Relaxed structures from a DFT study of a stack of amorphous Al2O3 between Ru(0001) electrodes

They can include metastable forms and reference structures, such as a clean host or a free molecule. Learned potentials proposed many of the starting structures, and made any amorphous part.

A periodic cell (Al56O84Ru75), relaxed in r2SCAN:
215
Lattice="9.7515 0 0 0.3751 9.7442 0 0.039 -0.5959 27.3026" pbc="T T T"
Ru 3.339 0.401 0.031
Ru 8.573 1.694 0.015
Ru 1.434 2.353 0.043
Ru 4.011 2.951 0.023
Ru 9.351 4.257 0.013
Ru 2.143 4.988 0.048
Ru 0.333 6.833 0.032
Ru 2.949 7.549 0.004
Ru 5.522 8.203 0.045
Ru 5.952 1.024 0.063
Ru 8.179 3.199 2.049
Ru 6.318 5.158 2.032
Ru 7.448 0.598 2.078
Ru 0.306 1.239 2.063
Ru 2.936 1.912 2.119
Ru 5.552 2.574 2.084
Ru 1.032 3.84 2.133
Ru 3.681 4.49 2.097
Ru 8.941 5.801 2.082
Ru 1.808 6.463 2.08
Ru 4.424 7.083 2.076
Ru 7.069 7.75 2.053
Ru 9.694 8.393 2.064
Ru 2.552 9.057 2.055
Ru 5.183 9.691 2.077
Ru 3.301 0.388 4.219
Ru 5.942 1.049 4.221
Ru 8.567 1.692 4.214
Ru 1.441 2.326 4.249
Ru 4.065 2.988 4.225
Ru 6.689 3.64 4.207
Ru 9.298 4.288 4.229
Ru 2.186 4.933 4.228
Ru 4.822 5.59 4.21
Ru 7.432 6.237 4.223
Ru 0.292 6.89 4.22
Ru 2.939 7.553 4.203
Ru 5.563 8.181 4.213
Ru 8.197 8.837 4.215
Ru 1.06 9.482 4.231
Ru 4.801 -0.046 6.322
Ru 5.581 2.549 6.348
Ru 6.307 5.142 6.339
Ru 1.793 6.463 6.332
Ru 7.428 0.617 6.361
Ru 0.299 1.252 6.387
Ru 2.934 1.895 6.404
Ru 8.193 3.203 6.384
Ru 1.042 3.85 6.389
Ru 3.682 4.509 6.359
Ru 8.94 5.795 6.369
Ru 4.431 7.088 6.367
Ru 7.051 7.735 6.388
Ru 9.687 8.392 6.379
Ru 2.55 9.058 6.386
Ru 3.308 0.366 8.449
Ru 5.881 0.999 8.408
Ru 8.566 1.627 8.442
Ru 4.064 3.015 8.4
Ru 6.656 3.632 8.405
Ru 2.209 4.96 8.42
Ru 4.807 5.617 8.409
Ru 7.446 6.24 8.428
Ru 0.303 6.879 8.448
Ru 2.894 7.491 8.407
Ru 5.53 8.185 8.437
Ru 8.202 8.809 8.409
Ru 1.09 9.468 8.423
Ru 1.458 2.32 8.462
Ru 9.328 4.318 8.466
O 4.77 -0.058 9.938
O 6.263 3.404 10.297
O 8.653 1.123 10.484
Al 2.693 4.012 10.667
Al 7.835 7.206 10.805
O 1.571 2.507 11.043
Al 9.54 2.486 11.111
O 8.936 4.186 11.105
O 7.294 8.797 11.337
Al 7.116 4.432 11.375
O 6.594 6.123 11.642
Al 5.26 -0.068 11.661
O 3.997 3.638 11.889
Al 7.889 0.478 11.975
O 1.875 5.044 11.955
O 9.095 6.77 12.146
Al 9.911 5.209 12.211
O 3.934 1.053 12.444
O 6.327 1.21 12.352
Al 2.352 1.801 12.462
O 9.131 1.951 12.782
Al 5.334 2.658 12.758
O 4.943 8.447 12.776
O 6.9 3.645 12.928
Al 5.699 6.842 13.013
O 1.626 0.358 13.194
Al 3.114 4.571 13.243
O 9.013 9.239 13.293
O 4.286 5.94 13.474
Al 3.299 -0.295 13.679
Al 8.756 7.574 13.734
O 2.365 2.929 13.788
O 9.474 4.495 13.797
Al 9.746 0.668 14.021
Al 8.179 3.205 14.164
O 7.054 7.203 14.22
O 4.853 3.186 14.42
O 2.344 5.244 14.749
O 10.008 7.001 14.888
O 3.277 8.172 14.941
O 8.545 1.634 15.104
Al 0.635 5.223 15.142
O 3.694 0.733 15.183
Al 3.337 2.502 15.246
Al 3.635 6.399 15.195
O 0.562 -0.14 15.553
O 7.356 4.017 15.599
O 5.276 5.948 15.825
Al 5.564 4.139 15.883
Al 6.651 7.304 16.004
Al 1.218 7.914 16.103
O 1.88 2.32 16.416
O 7.956 8.65 16.419
Al 3.856 9.202 16.372
Al 7.748 0.7 16.464
O 3.967 3.561 16.621
O 9.79 4.76 16.641
O 6.238 1.418 16.838
O 2.576 6.804 16.751
Al 0.894 0.986 16.869
O 5.311 8.351 16.875
Al 8.138 4.588 17.153
O 7.527 6.35 17.34
O 2.139 -0.185 17.59
O 0.466 8.009 17.72
O 9.088 1.184 17.751
Al 2.686 3.092 17.81
O 6.19 3.99 17.808
Al 8.522 7.674 18.112
Al 5.645 2.278 18.168
Al 2.985 6.257 18.348
Al 5.65 7.883 18.545
O 3.914 1.968 18.649
O 4.73 6.359 18.605
O 8.639 3.943 18.836
O 2.552 4.64 18.813
O 1.254 2.555 18.999
O 7.23 8.573 19.02
Al 1.538 8.746 18.978
Al 9.227 2.259 19.213
Al 5.635 4.99 19.161
O 6.627 1.668 19.61
O 2.554 7.427 19.575
O 4.911 8.915 19.737
O 9.048 6.796 19.769
Al 1.666 3.875 20.14
O 10.052 9.16 20.146
Al 8.517 5.134 20.233
O 6.753 5.859 20.177
Al 6.136 0.008 20.267
Al 3.424 1.466 20.264
O 5.03 3.834 20.272
O 2.25 0.155 20.475
Al 3.583 8.234 20.816
Al 6.26 2.87 20.936
O 9.421 1.821 21.034
Al 8.901 8.067 21.063
O 2.699 2.874 21.153
O 7.777 3.804 21.198
O 0.53 4.753 21.16
O 4.825 1.017 21.293
Al 0.719 0.366 21.55
O 7.268 -0.429 21.571
O 4.882 7.3 21.808
Al 6.302 6.217 21.854
O 7.963 6.779 22.291
O 2.591 8.067 22.313
Al 8.425 2.604 22.364
O 6.497 2.365 22.609
O 9.89 8.797 22.578
Al 2.649 2.721 22.888
O 1.648 1.272 23.014
Al 0.597 4.794 22.95
Al 5.03 0.937 23.064
O 5.954 5.058 23.139
Al 7.946 -0.166 23.334
Al 4.124 7.742 23.407
O 4.212 2.433 23.586
O 9.112 3.758 23.569
O 2.144 4.238 23.584
Al 1.451 7.766 23.646
O 3.781 -0.225 23.724
O 8.667 1.389 23.703
O 0.403 6.341 23.731
Al 5.657 3.447 23.888
O 6.288 0.209 23.967
Al 8.463 6.699 24.009
O 2.965 6.76 24.366
O 5.624 7.43 24.377
Al 2.277 0.402 24.453
O 8.274 8.304 24.665
Al 5.927 5.792 24.888
Al 8.557 2.678 25.002
Al 2.882 5.122 25.037
O 1.512 8.942 24.964
O 4.627 4.598 25.111
O 6.81 3.042 25.153
O 7.648 5.703 25.155
Al 6.549 8.734 25.207
O 2.81 1.347 25.824
Ru 1.108 8.86 27.224
Ru 6.719 3.019 27.271
Ru 4.813 4.949 27.3
Ru 7.529 5.668 27.289
Ru 8.256 8.276 27.288
